Relaxed structures: BN on PdS2

In the stack, the two sheets are strained by up to about 3% to share a cell.

The stack (B33N33Pd12S24), relaxed in r2SCAN+rVV10:
102
Lattice="10.8562 0 0 0.1441 16.4843 0 0 0 18.5615" pbc="T T F"
S 0.581 2.142 6.994
S 6.01 2.144 6.998
S 2.199 4.895 6.992
S 7.627 4.897 6.996
S 0.629 7.637 6.999
S 6.059 7.637 6.998
S 2.247 10.39 6.996
S 7.675 10.388 6.99
S 0.677 13.132 6.999
S 6.105 13.135 7
S 2.297 15.885 6.999
S 7.723 15.885 6.997
Pd 5.528 10.993 7.65
Pd 0.004 0.001 7.655
Pd 5.431 0.004 7.655
Pd 2.734 2.749 7.652
Pd 8.164 2.753 7.656
Pd 0.051 5.495 7.659
Pd 5.478 5.497 7.657
Pd 2.783 8.244 7.655
Pd 8.212 8.244 7.657
Pd 0.099 10.991 7.658
Pd 2.831 13.739 7.657
Pd 8.259 13.741 7.655
S 3.273 0.599 8.292
S 8.705 0.602 8.283
S 4.892 3.349 8.28
S 10.331 3.343 8.288
S 3.319 6.09 8.288
S 8.749 6.091 8.292
S 4.945 8.847 8.277
S 10.375 8.841 8.288
S 3.374 11.586 8.286
S 8.794 11.587 8.283
S 4.993 14.342 8.285
S 10.423 14.336 8.287
B 0.308 0.171 11.56
N 1.738 0.336 11.563
B 4.59 0.669 11.557
N 6.02 0.835 11.551
B 8.869 1.168 11.562
N 10.3 1.336 11.553
B 2.295 1.669 11.557
N 3.727 1.834 11.559
B 6.576 2.169 11.561
N 8.007 2.334 11.556
B 10.856 2.67 11.555
N 1.431 2.834 11.555
B 4.285 3.167 11.565
N 5.715 3.333 11.583
B 8.563 3.668 11.564
N 9.993 3.835 11.575
B 1.989 4.167 11.552
N 3.42 4.331 11.557
B 6.27 4.666 11.562
N 7.7 4.831 11.562
B 10.55 5.167 11.564
N 1.125 5.332 11.552
B 3.974 5.666 11.56
N 5.405 5.83 11.552
B 8.256 6.165 11.556
N 9.687 6.332 11.565
B 1.682 6.665 11.56
N 3.112 6.831 11.576
B 5.961 7.164 11.563
N 7.392 7.329 11.557
B 10.244 7.665 11.561
N 0.818 7.829 11.561
B 3.669 8.163 11.573
N 5.098 8.327 11.59
B 7.948 8.663 11.558
N 9.378 8.829 11.566
B 1.374 9.162 11.552
N 2.805 9.328 11.55
B 5.655 9.66 11.564
N 7.085 9.827 11.554
B 9.936 10.162 11.57
N 0.51 10.326 11.557
B 3.36 10.662 11.56
N 4.791 10.825 11.559
B 7.643 11.16 11.56
N 9.074 11.326 11.588
B 1.067 11.66 11.562
N 2.496 11.825 11.58
B 5.348 12.158 11.559
N 6.778 12.324 11.553
B 9.629 12.658 11.567
N 0.203 12.824 11.559
B 3.052 13.157 11.567
N 4.483 13.321 11.569
B 7.334 13.657 11.555
N 8.765 13.822 11.556
B 0.758 14.158 11.554
N 2.189 14.323 11.55
B 5.041 14.655 11.561
N 6.471 14.821 11.563
B 9.321 15.157 11.57
N 10.751 15.323 11.569
B 2.746 15.656 11.556
N 4.177 15.819 11.563
B 7.028 16.154 11.562
N 8.457 16.319 11.583
